Relaxed surfaces of TeS11Mg12 (Pmmm)

Miller indices refer to the conventional cell with roughly a = 3.7 Å, b = 11.2 Å, c = 10.6 Å. A slab's termination, or an adsorbate's site, needn't be the most stable one. Unless it was free, the lattice is the bulk crystal's, which may come from another functional.

A (130) slab (48 Mg, 44 S and 4 Te atoms), relaxed in r2SCAN:
96
Lattice="10.5515 0 0 0 15.8259 0 0 0 22.5508" pbc="T T F"
Te 0 2.672 6.589
S 0 13.093 7.196
Mg 0 15.655 7.19
S 5.276 2.665 7.287
S 2.687 5.354 7.326
S 7.864 5.354 7.326
S 0 7.939 7.298
S 5.276 7.958 7.349
S 2.632 10.527 7.348
S 7.919 10.527 7.348
S 5.276 13.096 7.304
S 2.737 15.745 7.252
S 7.815 15.745 7.252
Mg 2.757 2.638 7.443
Mg 7.794 2.638 7.443
Mg 0 5.434 7.425
Mg 5.276 15.747 7.447
Mg 5.276 5.341 7.511
Mg 2.665 7.931 7.539
Mg 7.886 7.931 7.539
Mg 0 10.495 7.483
Mg 5.276 10.526 7.543
Mg 2.692 13.142 7.507
Mg 7.86 13.142 7.507
Mg 0 13.025 9.745
Te 0 0.032 9.93
S 2.645 2.672 9.939
Mg 5.276 2.687 9.885
S 7.907 2.672 9.939
Mg 0 2.812 9.887
Mg 2.662 5.298 9.889
Mg 7.89 5.298 9.889
Mg 0 7.916 9.907
Mg 5.276 7.918 9.937
Mg 5.276 13.13 9.897
Mg 2.78 15.801 9.86
Mg 7.771 15.801 9.86
S 0 5.307 9.953
S 5.276 5.306 10.013
S 2.619 7.925 10.044
S 7.932 7.925 10.044
S 0 10.501 10.006
Mg 2.651 10.538 9.952
Mg 7.901 10.538 9.952
S 2.679 13.143 10.005
S 7.873 13.143 10.005
S 5.276 15.823 9.99
S 5.276 10.522 10.06
S 2.679 0.049 12.546
S 7.873 0.049 12.546
S 0 2.691 12.544
S 5.276 2.669 12.491
S 2.619 5.266 12.507
S 7.932 5.266 12.507
S 5.276 7.885 12.538
Mg 2.651 2.653 12.599
Mg 7.901 2.653 12.599
Mg 0 5.275 12.643
Mg 5.276 5.273 12.614
S 0 7.884 12.598
S 2.645 10.519 12.612
S 7.907 10.519 12.612
Te 0 13.159 12.621
S 5.276 13.194 12.561
Mg 5.276 0.061 12.654
Mg 2.662 7.893 12.661
Mg 7.89 7.893 12.661
Mg 0 10.379 12.663
Mg 5.276 10.504 12.666
Mg 2.78 13.216 12.691
Mg 7.771 13.216 12.691
Mg 0 0.166 12.805
Mg 2.692 0.049 15.044
Mg 7.86 0.049 15.044
Mg 5.276 2.665 15.007
Mg 2.665 5.26 15.012
Mg 7.886 5.26 15.012
Mg 5.276 7.85 15.04
Mg 0 2.696 15.067
Mg 0 7.757 15.126
Mg 2.757 10.553 15.107
Mg 7.794 10.553 15.107
Mg 5.276 13.27 15.103
S 5.276 0.095 15.247
S 2.632 2.664 15.203
S 7.919 2.664 15.203
S 5.276 5.233 15.201
S 2.687 7.837 15.225
S 7.864 7.837 15.225
S 0 5.252 15.253
S 5.276 10.526 15.264
S 2.737 13.272 15.299
S 7.815 13.272 15.299
S 0 0.098 15.355
Mg 0 13.362 15.36
Te 0 10.519 15.961

A (120) slab (48 Mg, 44 S and 4 Te atoms), relaxed in r2SCAN with the first 36 atoms held:
96
Lattice="10.5515 0 0 0 13.4522 0 0 0 26.3398" pbc="T T F"
S 0 6.155 11.259
Mg 2.684 6.204 11.291
S 5.276 6.18 11.276
Mg 7.868 6.204 11.291
Mg 0 3.626 11.815
S 2.631 3.626 11.815
Mg 5.276 3.626 11.815
S 7.921 3.626 11.815
Mg 2.684 1.049 12.338
Mg 7.868 1.049 12.338
S 0 1.097 12.37
S 5.276 1.073 12.354
S 2.699 11.947 12.876
S 7.852 11.947 12.876
Mg 5.276 11.953 12.88
Mg 0 12.093 12.974
Te 0 9.319 13.366
Mg 2.781 9.319 13.366
S 5.276 9.319 13.366
Mg 7.771 9.319 13.366
Mg 0 6.545 13.759
S 2.699 6.691 13.856
Mg 5.276 6.685 13.852
S 7.852 6.691 13.856
S 0 4.089 14.362
Mg 2.684 4.137 14.394
S 5.276 4.113 14.379
Mg 7.868 4.137 14.394
Mg 0 1.56 14.918
S 2.631 1.56 14.918
Mg 5.276 1.56 14.918
S 7.921 1.56 14.918
Mg 2.684 12.434 15.441
Mg 7.868 12.434 15.441
S 0 12.483 15.473
S 5.276 12.458 15.457
Te 0 13.332 6.468
S 5.276 13.19 7.086
Mg 2.783 13.035 7.344
Mg 7.768 13.035 7.344
Mg 0 10.673 7.559
S 2.701 10.632 7.69
S 7.85 10.632 7.69
Mg 5.276 10.758 7.835
S 0 8.158 8.087
S 5.276 8.182 8.176
Mg 2.684 8.2 8.381
Mg 7.868 8.2 8.381
S 2.635 5.683 8.687
S 7.916 5.683 8.687
Mg 0 5.687 8.804
Mg 5.276 5.707 8.841
S 0 3.201 9.204
S 5.276 3.196 9.214
Mg 0 0.741 9.318
Mg 2.662 3.237 9.379
Mg 7.889 3.237 9.379
Mg 5.276 0.649 9.488
S 2.67 0.64 9.607
S 7.881 0.64 9.607
Te 0 11.498 10.212
Mg 2.78 11.296 10.284
Mg 7.772 11.296 10.284
S 5.276 11.384 10.325
Mg 0 8.632 10.586
Mg 5.276 8.733 10.727
S 2.68 8.756 10.819
S 7.871 8.756 10.819
S 2.688 9.866 15.938
S 7.863 9.866 15.938
Mg 5.276 9.93 15.994
Mg 0 10.035 16.127
Te 0 7.155 16.682
S 5.276 7.203 16.653
Mg 0 4.389 16.842
Mg 5.276 4.501 16.831
Mg 2.786 7.179 16.881
Mg 7.766 7.179 16.881
S 2.696 4.568 16.995
S 7.856 4.568 16.995
Mg 2.669 2.043 17.351
Mg 7.882 2.043 17.351
S 5.276 2.07 17.53
S 0 2.074 17.555
Mg 5.276 13.042 17.867
Mg 0 13.057 17.893
S 2.633 13.029 18.032
S 7.918 13.029 18.032
Mg 2.682 10.483 18.373
Mg 7.869 10.483 18.373
S 5.276 10.628 18.547
S 0 10.647 18.62
Mg 5.276 8.26 18.969
Mg 0 8.311 19.149
S 2.699 8.128 19.262
S 7.852 8.128 19.262
